Relaxed structures from a DFT study of interstitial H in amorphous In-Ga-Zn oxide (In:Ga:Zn = 2:3:1)

They can include metastable forms and reference structures, such as a clean host or a free molecule. Learned potentials proposed many of the starting structures, and made any amorphous part.

A periodic cell (Ga36HIn24O102Zn12, charge +1), relaxed in r2SCAN:
175
Lattice="12.9229 0 0 0 12.9229 0 0 0 12.9229" pbc="T T T"
Zn 12.55 3.455 0.046
O 7.435 8.435 0.101
O 3.566 2.373 0.182
Ga 2.843 4.097 0.22
O 1.119 4.624 0.432
Zn 6.23 4.52 0.466
O 1.793 7.763 0.541
O 8.612 2.708 0.695
Zn 1.241 11.348 0.68
Ga 9.511 4.298 0.792
O 8.068 5.54 0.802
Zn 10.397 11.568 0.897
Ga 12.149 8.825 0.999
O 6.296 1.145 1.052
Ga 2.913 9.1 1.148
O 5.714 10.996 1.083
O 3.763 12.673 1.135
O 11.642 2.174 1.247
O 4.555 8.423 1.222
O 10.465 9.62 1.221
O 1.126 0.256 1.338
Ga 7.065 12.32 1.275
Ga 2.699 1.191 1.413
Zn 4.768 6.611 1.502
O 3.608 5.119 1.587
O 8.852 12.824 1.608
In 1.087 6.195 1.799
In 6.429 9.143 1.804
Ga 7.302 2.395 1.927
O 12.142 7.201 1.855
O 0.164 10.175 1.9
Ga 12.509 0.795 2.075
O 6.088 3.766 2.186
O 2.534 2.587 2.621
O 9.863 4.444 2.637
O 2.857 10.266 2.598
O 11.354 12.336 2.59
Zn 7.884 6.075 2.719
O 6.331 7.205 2.736
O 8.137 10.028 2.651
Ga 9.656 9.084 2.847
In 4.499 11.564 2.85
Zn 11.372 3.107 2.903
O 12.786 4.569 2.88
In 4.157 3.801 3.169
O 6.52 12.422 3.18
In 11.149 6.08 3.291
O 9.381 7.277 3.349
O 2.034 7.148 3.434
In 9.553 0.318 3.509
Ga 12.293 10.782 3.508
O 0.171 1.776 3.588
O 7.89 1.961 3.633
Ga 1.088 3.421 3.714
O 5.681 9.909 3.893
Zn 2.265 9.108 3.964
O 10.836 9.786 4.116
O 4.174 0.301 4.201
Zn 7.369 10.888 4.227
O 10.528 1.985 4.408
O 4.721 5.836 4.417
In 6.128 1.062 4.524
O 2.486 4.381 4.503
O 7.543 5.176 4.567
In 5.491 7.945 4.561
In 8.969 3.457 4.701
O 5.298 3.039 4.823
Ga 2.93 6.24 4.751
O 0.583 9.58 4.847
O 12.683 12.082 4.814
O 12.275 6.373 4.965
O 8.713 12.101 4.996
O 10.104 5.118 5.299
O 3.566 8.328 5.3
Ga 5.928 4.711 5.357
In 12.471 1.267 5.506
O 0.095 3.507 5.577
In 8.651 6.704 5.627
O 8.65 8.779 5.676
O 2.729 10.971 5.933
Ga 0.892 11.172 5.932
In 3.233 0.155 5.954
H 3.963 2.958 5.968
In 0.461 7.695 5.985
Ga 11.802 4.928 6.131
In 10.496 9.583 6.23
O 2.152 6.244 6.418
O 6.52 7.546 6.354
O 1.332 0.51 6.529
O 6.569 0.503 6.485
O 8.086 3.194 6.647
O 3.385 2.799 6.75
In 1.68 4.173 6.829
Ga 3.334 9.391 6.836
Ga 8.509 12.203 6.821
O 7.117 10.866 7.011
O 5.505 4.996 7.092
O 11.944 8.515 7.229
Ga 7.51 9.027 7.29
O 10.081 11.304 7.326
O 11.694 1.125 7.434
O 10.922 3.818 7.461
O 12.839 5.738 7.465
O 1.718 8.642 7.495
Ga 7.231 1.812 7.638
O 0.024 11.04 7.55
O 8.675 6.01 7.659
Ga 5.607 11.772 7.724
Ga 9.163 4.235 7.783
O 4.072 12.897 7.805
Ga 5.709 6.63 7.949
O 4.652 10.134 7.912
O 8.698 0.733 8.03
O 4.076 7.549 8.138
O 9.137 8.998 8.248
Ga 2.372 6.82 8.305
Ga 12.142 12.497 8.318
Zn 1.907 1.13 8.36
O 0.894 2.812 8.352
Ga 11.98 2.733 8.522
In 4.414 3.681 8.489
Ga 0.136 9.42 8.529
O 2.623 4.901 8.689
O 6.242 2.701 8.875
O 6.693 8.01 8.88
Ga 9.888 10.608 9.137
Ga 12.444 6.044 9.224
O 6.13 12.718 9.216
In 8.868 7.237 9.418
O 0.683 0.022 9.466
O 3.347 2.053 9.54
O 9.012 3.748 9.549
Ga 9.69 0.862 9.618
O 5.405 5.382 9.639
O 1.023 7.089 9.647
O 11.507 9.738 9.638
O 10.835 12.318 9.622
Ga 4.383 0.465 9.734
In 4.847 8.969 9.68
O 10.954 6.837 9.917
O 1.411 9.816 9.886
O 11.109 2.019 10.04
O 12.424 4.355 9.953
O 8.319 11.152 9.963
In 1.599 3.602 10.268
In 7.095 4.077 10.285
Ga 1.566 11.555 10.46
O 3.324 12.047 10.517
Zn 10.595 3.98 10.7
Ga 7.228 12.614 10.732
O 8.412 1.126 10.899
O 7.978 5.961 10.865
O 3.629 7.669 10.854
Ga 11.123 8.442 10.895
Ga 4.379 6.004 11.086
O 9.303 8.579 11.083
O 5.676 10.182 11.093
In 12.4 0.633 11.373
O 3.141 4.671 11.415
In 1.628 8.339 11.405
O 5.371 0.401 11.461
In 7.759 9.915 11.597
O 0.661 2.356 11.681
O 6.089 3.324 11.923
O 0.499 11.832 11.893
O 12.46 8.525 12.121
In 4.405 11.443 12.307
Ga 7.459 6.764 12.398
O 7.649 11.853 12.424
O 10.841 4.406 12.524
O 5.608 6.159 12.533
O 10.809 12.918 12.528
Ga 5.267 1.818 12.579
O 2.639 10.21 12.606
Zn 9.256 1.055 12.765

A periodic cell (Ga36HIn24O102Zn12, charge +1), relaxed in HSE06:
175
Lattice="12.9229 0 0 0 12.9229 0 0 0 12.9229" pbc="T T T"
Zn 12.545 3.49 0.057
O 7.414 8.431 0.097
O 3.574 2.363 0.176
Ga 2.848 4.082 0.225
O 1.135 4.637 0.446
Zn 6.234 4.51 0.464
O 1.775 7.792 0.525
O 8.617 2.716 0.728
Zn 1.263 11.381 0.667
Ga 9.504 4.309 0.806
O 8.06 5.547 0.804
Zn 10.4 11.606 0.891
O 6.303 1.147 1.036
Ga 12.159 8.843 0.995
Ga 2.92 9.108 1.133
O 5.71 10.998 1.083
O 3.747 12.654 1.143
O 4.553 8.418 1.192
O 10.484 9.652 1.223
O 1.124 0.289 1.331
O 11.655 2.21 1.266
Ga 7.061 12.325 1.271
Ga 2.713 1.191 1.412
Zn 4.76 6.613 1.502
O 3.645 5.09 1.571
O 8.852 12.83 1.611
In 1.089 6.211 1.782
In 6.413 9.139 1.792
Ga 7.294 2.387 1.937
O 12.16 7.221 1.855
O 0.16 10.212 1.883
Ga 12.518 0.833 2.076
O 6.079 3.749 2.18
O 2.554 2.582 2.62
O 9.877 4.479 2.639
O 8.125 10.004 2.628
O 2.872 10.228 2.614
O 11.353 12.389 2.605
Zn 7.896 6.109 2.724
O 6.319 7.21 2.74
Ga 9.66 9.097 2.829
In 4.498 11.547 2.84
Zn 11.371 3.13 2.925
O 12.799 4.575 2.878
In 4.163 3.803 3.172
O 6.512 12.439 3.168
In 11.162 6.099 3.278
O 9.409 7.295 3.327
O 2.102 7.104 3.381
Ga 12.257 10.844 3.447
In 9.526 0.347 3.513
O 0.185 1.787 3.6
O 7.876 1.969 3.645
Ga 1.102 3.431 3.704
O 5.675 9.896 3.875
Zn 2.259 9.042 3.954
O 10.83 9.837 4.093
Zn 7.362 10.898 4.181
O 4.19 0.213 4.253
O 10.52 1.995 4.393
O 4.722 5.827 4.43
In 6.107 1.055 4.537
O 2.496 4.37 4.495
O 7.545 5.183 4.575
In 5.486 7.942 4.554
In 8.969 3.459 4.707
O 5.297 3.033 4.82
Ga 2.928 6.228 4.76
O 0.571 9.43 4.849
O 12.798 12.036 4.791
O 12.278 6.341 4.949
O 8.735 12.068 4.965
O 10.097 5.113 5.319
O 3.568 8.28 5.312
Ga 5.927 4.707 5.358
In 12.55 1.245 5.503
O 0.106 3.516 5.595
In 8.656 6.679 5.651
O 8.662 8.735 5.688
Ga 0.845 10.959 5.903
H 3.974 2.968 5.99
O 2.676 10.864 5.995
In 3.192 12.911 5.958
Ga 11.803 4.917 6.129
In 0.4 7.631 6.059
In 10.46 9.627 6.186
O 6.502 7.567 6.349
O 6.727 0.542 6.44
O 2.126 6.215 6.419
O 1.404 0.659 6.534
O 8.124 3.228 6.654
O 3.415 2.881 6.788
In 1.698 4.153 6.824
Ga 8.44 12.248 6.782
Ga 3.322 9.277 6.889
O 7.075 10.85 6.997
O 5.537 5.001 7.098
O 11.9 8.588 7.206
Ga 7.501 9.017 7.279
O 9.995 11.299 7.298
O 11.727 1.123 7.399
O 10.935 3.835 7.48
O 12.782 5.811 7.468
O 1.67 8.596 7.534
O 0.026 11.056 7.542
Ga 7.284 1.848 7.634
O 8.688 6.029 7.675
O 4.166 12.876 7.739
Ga 9.181 4.261 7.798
Ga 5.59 11.67 7.794
Ga 5.685 6.64 7.927
O 8.72 0.746 8.047
O 4.603 10.081 7.974
O 4.036 7.533 8.123
Ga 2.34 6.788 8.327
O 9.083 9.002 8.275
Ga 12.185 12.526 8.32
Zn 1.935 1.202 8.362
O 0.879 2.86 8.381
Ga 11.975 2.715 8.498
In 4.428 3.686 8.505
Ga 0.09 9.446 8.538
O 2.609 4.897 8.702
O 6.267 2.715 8.861
O 6.655 7.99 8.877
Ga 9.865 10.621 9.101
Ga 12.412 6.069 9.239
O 6.138 12.673 9.234
In 8.849 7.25 9.431
O 0.712 0.046 9.455
O 3.395 2.027 9.514
Ga 9.705 0.843 9.622
O 9.006 3.774 9.558
O 5.379 5.367 9.644
O 11.467 9.74 9.634
O 10.853 12.312 9.58
Ga 4.405 0.449 9.714
O 1.018 7.056 9.691
In 4.852 8.927 9.717
O 10.93 6.866 9.922
O 1.363 9.825 9.9
O 11.123 2.013 10.019
O 12.411 4.397 9.973
O 8.337 11.156 9.993
In 1.548 3.679 10.276
In 7.087 4.093 10.275
Ga 1.584 11.568 10.445
O 3.347 12.026 10.487
Zn 10.596 3.978 10.699
Ga 7.246 12.608 10.741
O 3.612 7.651 10.85
O 8.438 1.106 10.911
O 7.944 5.977 10.857
Ga 11.092 8.46 10.905
Ga 4.366 5.987 11.093
O 9.279 8.569 11.108
O 5.677 10.157 11.104
In 12.432 0.665 11.375
O 3.123 4.662 11.42
In 1.605 8.339 11.396
O 5.37 0.395 11.459
In 7.753 9.913 11.605
O 0.651 2.399 11.671
O 6.11 3.318 11.914
O 0.535 11.881 11.879
O 12.441 8.543 12.116
In 4.418 11.444 12.297
Ga 7.443 6.762 12.4
O 7.642 11.839 12.432
O 10.843 0.037 12.528
O 10.819 4.406 12.527
O 5.598 6.147 12.53
Ga 5.276 1.819 12.564
O 2.653 10.231 12.606
Zn 9.269 1.077 12.772

A periodic cell (Ga36HIn24O102Zn12, charge +1), relaxed in r2SCAN:
175
Lattice="12.9229 0 0 0 12.9229 0 0 0 12.9229" pbc="T T T"
Zn 12.564 3.512 0.096
O 7.431 8.41 0.114
O 3.591 2.367 0.21
Ga 2.852 4.087 0.236
Zn 6.173 4.51 0.46
O 1.142 4.651 0.474
O 1.739 7.792 0.557
O 8.656 2.67 0.699
Zn 1.218 11.329 0.691
Ga 9.492 4.295 0.791
O 8.063 5.529 0.817
O 6.346 1.137 1.042
Ga 12.17 8.791 1.008
O 5.719 10.976 1.087
Zn 10.325 11.475 1.063
O 11.693 2.041 1.157
O 4.544 8.418 1.17
Ga 2.901 9.099 1.152
O 10.459 9.544 1.213
O 3.827 12.684 1.163
Ga 7.057 12.296 1.292
O 1.182 0.22 1.381
Ga 2.745 1.181 1.454
Zn 4.741 6.614 1.507
O 3.648 5.083 1.604
O 8.881 12.793 1.603
In 1.092 6.209 1.836
In 6.412 9.124 1.814
Ga 7.321 2.411 1.923
O 12.131 7.173 1.871
O 0.148 10.165 1.911
Ga 12.57 0.742 2.133
O 6.112 3.771 2.18
O 9.871 4.383 2.637
O 8.152 10.009 2.627
O 2.868 10.268 2.596
O 11.361 12.312 2.578
O 2.536 2.573 2.65
Zn 7.832 6.059 2.728
Zn 11.363 3.033 2.815
O 12.748 4.514 2.844
O 6.291 7.201 2.752
Ga 9.651 9.028 2.846
In 4.5 11.561 2.9
In 4.166 3.781 3.219
O 6.548 12.391 3.182
In 11.141 6.037 3.307
O 2.087 7.176 3.413
O 9.366 7.236 3.353
In 9.566 0.303 3.532
O 0.159 1.773 3.604
O 7.947 1.941 3.607
Ga 12.349 10.715 3.587
Ga 1.071 3.421 3.713
O 5.687 9.885 3.89
Zn 2.272 9.153 3.999
O 10.836 9.745 4.101
O 4.207 0.326 4.212
Zn 7.388 10.839 4.228
O 10.539 1.979 4.407
In 6.169 1.062 4.494
O 2.461 4.399 4.484
O 4.71 5.83 4.461
O 7.552 5.185 4.575
In 5.465 7.933 4.597
In 8.99 3.478 4.678
O 5.408 3.025 4.759
Ga 2.914 6.252 4.765
O 12.597 12.104 4.843
O 12.37 6.349 4.913
O 0.602 9.658 4.861
O 8.74 12.045 4.994
O 10.14 5.147 5.287
O 3.545 8.349 5.335
Ga 5.933 4.681 5.369
In 12.41 1.298 5.538
O 0.095 3.505 5.585
In 8.647 6.717 5.631
O 8.611 8.801 5.656
O 2.77 11.073 5.919
In 3.301 0.608 5.986
In 0.423 7.738 5.993
Ga 0.969 11.413 5.972
Ga 11.838 4.954 6.135
In 10.447 9.655 6.198
O 2.122 6.222 6.421
O 6.51 7.528 6.379
O 1.304 0.471 6.487
O 6.654 0.514 6.452
O 8.118 3.223 6.629
O 3.27 2.62 6.814
In 1.763 4.093 6.773
Ga 3.253 9.496 6.809
Ga 8.423 12.229 6.81
O 7.052 10.858 7.01
O 5.524 4.96 7.103
O 11.902 8.599 7.199
Ga 7.47 9.019 7.288
O 10.009 11.335 7.341
O 11.673 1.155 7.498
O 10.937 3.835 7.459
O 12.781 5.85 7.463
O 1.691 8.653 7.507
Ga 7.257 1.848 7.603
O 0.031 11.113 7.566
O 8.69 6.02 7.664
Ga 5.526 11.725 7.741
Ga 9.183 4.251 7.785
O 4.054 12.904 7.812
O 4.587 10.107 7.947
O 8.701 0.761 8.03
Ga 5.689 6.59 7.984
O 4.068 7.493 8.196
O 9.101 8.995 8.232
Zn 1.932 1.187 8.347
Ga 2.359 6.793 8.28
O 0.876 2.831 8.378
In 4.4 3.573 8.373
Ga 12.136 12.532 8.378
Ga 0.107 9.48 8.499
Ga 11.979 2.789 8.572
O 2.649 4.872 8.658
O 6.25 2.679 8.857
O 6.678 7.995 8.901
Ga 9.84 10.595 9.108
Ga 12.429 6.069 9.23
O 6.107 12.678 9.211
In 8.847 7.247 9.423
O 0.696 0.074 9.497
O 9.016 3.716 9.545
Ga 9.692 0.922 9.587
O 3.362 2.051 9.615
O 5.409 5.361 9.641
O 11.472 9.764 9.63
Ga 4.372 0.453 9.743
O 1.053 7.036 9.675
In 4.824 8.94 9.692
O 10.796 12.329 9.666
O 12.391 4.369 9.945
O 10.94 6.852 9.937
O 1.35 9.832 9.91
O 8.308 11.135 9.991
O 11.134 2.021 10.111
In 1.65 3.661 10.236
In 7.072 4.073 10.264
Ga 1.548 11.564 10.484
O 3.306 12.047 10.546
Zn 10.57 4.042 10.72
Ga 7.207 12.589 10.714
O 8.418 1.09 10.896
O 8.006 5.934 10.876
O 3.629 7.678 10.913
Ga 11.104 8.463 10.895
Ga 4.38 6.002 11.071
O 9.285 8.593 11.081
O 5.66 10.18 11.097
In 12.538 0.785 11.382
O 3.139 4.689 11.44
In 1.612 8.318 11.397
O 5.384 0.375 11.469
In 7.723 9.897 11.616
H 10.573 12.207 11.578
O 0.74 2.47 11.721
O 6.122 3.294 11.927
O 0.463 11.912 11.914
O 12.447 8.544 12.114
In 4.396 11.432 12.328
Ga 7.456 6.74 12.401
O 7.678 11.861 12.435
O 10.736 12.722 12.392
O 5.609 6.15 12.524
Ga 5.28 1.797 12.582
O 10.85 4.41 12.553
O 2.605 10.229 12.616
Zn 9.113 0.967 12.758

A periodic cell (Ga36HIn24O102Zn12, charge +1), relaxed in HSE06:
175
Lattice="12.9229 0 0 0 12.9229 0 0 0 12.9229" pbc="T T T"
Zn 12.572 3.528 0.102
O 7.407 8.407 0.111
O 3.598 2.366 0.202
Ga 2.858 4.084 0.237
Zn 6.196 4.497 0.444
O 1.158 4.656 0.502
O 1.732 7.812 0.542
O 8.668 2.681 0.717
Zn 1.227 11.348 0.697
Ga 9.496 4.307 0.799
O 8.066 5.537 0.814
O 6.367 1.141 1.023
Ga 12.169 8.802 1.004
Ga 2.907 9.108 1.138
O 5.715 10.977 1.091
Zn 10.351 11.504 1.063
O 11.722 2.066 1.184
O 4.54 8.414 1.169
O 10.466 9.565 1.212
O 3.833 12.685 1.174
Ga 7.053 12.299 1.288
O 1.189 0.238 1.393
Ga 2.757 1.184 1.45
Zn 4.752 6.614 1.505
O 3.681 5.066 1.59
O 8.88 12.796 1.608
In 1.088 6.23 1.825
In 6.397 9.123 1.809
Ga 7.328 2.406 1.926
O 12.138 7.185 1.87
O 0.139 10.18 1.909
Ga 12.584 0.762 2.152
O 6.111 3.753 2.161
O 2.555 2.578 2.642
O 9.888 4.409 2.637
O 8.138 9.988 2.619
O 2.879 10.252 2.6
O 11.364 12.344 2.588
Zn 7.846 6.094 2.73
Zn 11.373 3.054 2.83
O 6.287 7.213 2.764
Ga 9.651 9.038 2.831
O 12.761 4.527 2.86
In 4.498 11.56 2.896
In 4.176 3.785 3.205
O 6.536 12.412 3.171
In 11.152 6.053 3.308
O 9.388 7.25 3.34
O 2.103 7.158 3.395
In 9.562 0.314 3.534
O 0.186 1.782 3.626
O 7.951 1.952 3.612
Ga 12.351 10.72 3.587
Ga 1.089 3.43 3.7
O 5.675 9.885 3.882
Zn 2.258 9.133 3.994
O 10.823 9.773 4.089
O 4.225 0.295 4.247
Zn 7.376 10.857 4.191
O 10.543 1.983 4.396
In 6.166 1.074 4.492
O 2.479 4.386 4.486
O 4.702 5.844 4.468
O 7.559 5.193 4.581
In 5.453 7.945 4.599
O 5.417 3.04 4.735
In 9.002 3.487 4.678
Ga 2.902 6.25 4.77
O 12.614 12.106 4.839
O 12.372 6.361 4.906
O 0.594 9.651 4.862
O 8.742 12.038 4.978
O 10.148 5.151 5.29
O 3.533 8.335 5.344
Ga 5.928 4.697 5.355
In 12.434 1.297 5.536
O 0.11 3.519 5.603
In 8.654 6.698 5.649
O 8.621 8.762 5.681
In 3.307 0.55 6.005
In 0.377 7.741 6.023
O 2.752 11.049 5.957
Ga 0.958 11.394 5.977
Ga 11.854 4.968 6.136
In 10.419 9.687 6.166
O 6.729 0.554 6.418
O 2.092 6.192 6.418
O 6.491 7.533 6.372
O 1.316 0.465 6.491
O 8.164 3.241 6.628
In 1.806 4.051 6.745
O 3.29 2.581 6.815
Ga 3.224 9.463 6.829
Ga 8.38 12.243 6.791
O 7.019 10.845 7.011
O 5.523 4.952 7.095
O 11.869 8.663 7.177
Ga 7.458 9.003 7.288
O 9.947 11.321 7.329
O 11.695 1.161 7.482
O 10.956 3.854 7.466
O 12.719 5.938 7.46
O 1.655 8.633 7.519
Ga 7.298 1.873 7.587
O 0.024 11.13 7.574
O 8.703 6.028 7.671
Ga 9.207 4.268 7.793
Ga 5.506 11.649 7.802
O 4.096 12.874 7.805
O 8.707 0.76 8.039
Ga 5.66 6.583 7.969
O 4.545 10.062 7.989
O 4.037 7.463 8.203
Zn 1.938 1.198 8.349
Ga 2.335 6.758 8.27
O 9.055 8.991 8.266
O 0.881 2.837 8.376
In 4.411 3.551 8.366
Ga 12.153 12.555 8.387
Ga 0.072 9.503 8.5
Ga 11.986 2.791 8.559
O 2.65 4.839 8.636
O 6.271 2.691 8.83
O 6.645 7.97 8.893
Ga 9.822 10.591 9.093
Ga 12.411 6.08 9.235
O 6.105 12.638 9.235
In 8.835 7.247 9.432
O 0.707 0.075 9.505
O 9.013 3.738 9.549
Ga 9.698 0.907 9.588
O 3.385 2.031 9.6
O 5.39 5.338 9.637
O 11.441 9.751 9.631
O 10.801 12.322 9.646
Ga 4.379 0.434 9.746
O 1.063 6.991 9.694
In 4.821 8.896 9.712
O 12.392 4.375 9.926
O 1.311 9.827 9.925
O 10.927 6.854 9.951
O 8.321 11.131 10.018
O 11.143 2.012 10.091
In 1.638 3.68 10.22
In 7.066 4.08 10.249
Ga 1.554 11.555 10.495
O 3.31 12.032 10.545
Zn 10.58 4.037 10.716
Ga 7.22 12.579 10.723
O 8.435 1.07 10.903
O 7.974 5.944 10.865
O 3.619 7.658 10.921
Ga 11.08 8.463 10.906
Ga 4.372 5.982 11.07
O 9.264 8.574 11.102
O 5.653 10.149 11.101
In 12.562 0.8 11.37
O 3.12 4.681 11.436
In 1.595 8.296 11.385
O 5.378 0.369 11.473
In 7.713 9.89 11.619
H 10.587 12.236 11.574
O 0.73 2.495 11.699
O 6.139 3.283 11.91
O 0.479 11.941 11.917
O 12.433 8.54 12.113
In 4.408 11.428 12.325
Ga 7.445 6.74 12.399
O 7.664 11.844 12.44
O 10.755 12.75 12.383
O 5.605 6.135 12.519
Ga 5.288 1.798 12.575
O 10.845 4.404 12.553
O 2.617 10.252 12.623
Zn 9.118 0.979 12.767

A periodic cell (Ga36HIn24O102Zn12, charge +1), relaxed in r2SCAN:
175
Lattice="12.9229 0 0 0 12.9229 0 0 0 12.9229" pbc="T T T"
Zn 12.582 3.431 0.065
O 7.457 8.433 0.094
O 3.587 2.361 0.183
Ga 2.859 4.088 0.244
H 11.09 0.963 0.418
Zn 6.172 4.515 0.458
O 1.132 4.601 0.488
O 1.792 7.751 0.539
O 8.657 2.642 0.699
Zn 1.189 11.326 0.679
Ga 9.49 4.271 0.782
O 8.067 5.523 0.799
O 6.364 1.137 1.017
Ga 12.139 8.814 1.012
Zn 10.357 11.557 1.048
O 5.738 10.972 1.067
O 4.558 8.433 1.169
Ga 2.904 9.093 1.153
O 10.449 9.611 1.226
O 3.864 12.7 1.167
O 11.767 2.028 1.281
Ga 7.044 12.291 1.31
O 1.225 0.182 1.443
Ga 2.764 1.184 1.459
Zn 4.746 6.627 1.493
O 3.654 5.099 1.595
O 8.851 12.759 1.645
In 1.086 6.204 1.821
In 6.427 9.131 1.812
Ga 7.321 2.411 1.923
O 12.125 7.185 1.857
O 0.145 10.16 1.918
O 6.11 3.767 2.173
Ga 12.656 0.713 2.264
O 2.539 2.611 2.611
O 9.858 4.396 2.628
O 2.869 10.268 2.587
O 11.369 12.331 2.617
Zn 7.855 6.049 2.72
O 6.314 7.198 2.728
O 8.139 10.015 2.671
Zn 11.362 3.063 2.867
O 12.739 4.539 2.873
Ga 9.655 9.065 2.873
In 4.476 11.568 2.921
In 4.167 3.803 3.214
O 6.504 12.389 3.189
In 11.135 6.053 3.302
O 9.368 7.257 3.346
O 2.045 7.178 3.43
In 9.574 0.313 3.543
O 7.938 1.935 3.612
Ga 12.373 10.691 3.613
O 0.236 1.787 3.67
Ga 1.085 3.456 3.724
O 5.676 9.887 3.892
Zn 2.306 9.182 4.022
O 10.832 9.772 4.141
O 4.165 0.372 4.197
Zn 7.364 10.861 4.255
O 10.552 1.988 4.411
O 4.724 5.827 4.443
In 6.152 1.064 4.482
O 2.469 4.423 4.472
O 7.543 5.18 4.574
In 5.492 7.923 4.575
In 8.97 3.463 4.695
O 5.401 3.029 4.752
Ga 2.932 6.268 4.761
O 0.603 9.627 4.849
O 12.699 12.117 4.8
O 12.281 6.39 4.962
O 8.668 12.135 5.026
O 10.111 5.126 5.287
O 3.573 8.303 5.317
Ga 5.925 4.679 5.376
In 12.45 1.305 5.558
O 0.085 3.525 5.593
In 8.64 6.71 5.63
O 8.645 8.797 5.67
O 2.819 10.99 5.83
In 3.358 0.813 5.993
In 0.478 7.737 5.95
Ga 1.059 11.448 5.956
Ga 11.805 4.95 6.142
In 10.506 9.559 6.259
O 2.133 6.244 6.421
O 6.528 7.549 6.368
O 1.362 0.48 6.464
O 6.36 0.534 6.491
O 8.075 3.173 6.637
O 3.293 2.763 6.793
In 1.702 4.146 6.83
Ga 3.309 9.471 6.793
Ga 8.536 12.137 6.853
O 7.094 10.886 7
O 5.536 4.992 7.108
O 11.966 8.509 7.238
Ga 7.486 9.041 7.287
O 10.9 3.806 7.446
O 10.132 11.307 7.37
O 11.662 1.112 7.471
O 12.828 5.737 7.48
O 1.736 8.652 7.494
O 0.065 11.073 7.504
Ga 7.166 1.798 7.603
Ga 5.503 11.833 7.631
O 8.687 6.011 7.662
Ga 9.144 4.225 7.781
O 3.905 12.908 7.833
O 4.644 10.154 7.892
O 8.643 0.713 7.98
Ga 5.707 6.623 7.974
O 4.088 7.536 8.177
O 9.14 9.006 8.219
Ga 2.376 6.822 8.287
Ga 12.073 12.444 8.305
Zn 1.898 1.101 8.364
O 0.867 2.779 8.376
In 4.385 3.631 8.401
Ga 11.966 2.769 8.543
Ga 0.175 9.457 8.481
O 2.625 4.901 8.695
O 6.224 2.703 8.861
O 6.702 8.029 8.887
Ga 12.448 6.05 9.233
Ga 9.865 10.569 9.179
O 6.046 12.721 9.157
In 8.873 7.256 9.417
O 0.647 12.913 9.452
Ga 9.648 0.888 9.554
O 3.327 2.073 9.616
O 8.993 3.749 9.553
O 5.402 5.388 9.641
O 11.537 9.778 9.613
Ga 4.317 0.458 9.736
O 1.041 7.073 9.659
In 4.85 8.999 9.664
O 10.801 12.341 9.685
O 12.395 4.352 9.949
O 10.962 6.863 9.932
O 1.398 9.82 9.901
O 8.269 11.144 9.933
O 11.062 2.028 10.038
In 1.64 3.592 10.254
In 7.062 4.095 10.261
Ga 1.521 11.544 10.502
O 3.267 12.068 10.58
Zn 10.574 4.002 10.71
Ga 7.138 12.575 10.652
O 8.326 1.103 10.796
O 7.999 5.978 10.866
O 3.653 7.709 10.883
Ga 11.158 8.478 10.876
O 9.338 8.696 11.015
Ga 4.365 6.02 11.07
O 5.682 10.239 11.082
In 12.403 0.674 11.237
O 5.37 0.374 11.448
O 3.126 4.699 11.444
In 1.634 8.318 11.399
In 7.748 9.938 11.617
O 0.652 2.362 11.662
O 6.125 3.3 11.924
O 0.404 11.871 11.912
O 12.466 8.55 12.129
In 4.382 11.443 12.337
Ga 7.445 6.751 12.403
O 7.709 11.931 12.411
O 5.606 6.158 12.521
Ga 5.281 1.798 12.566
O 10.858 4.336 12.553
O 2.597 10.228 12.623
O 10.801 0.248 12.672
Zn 8.902 0.909 12.665
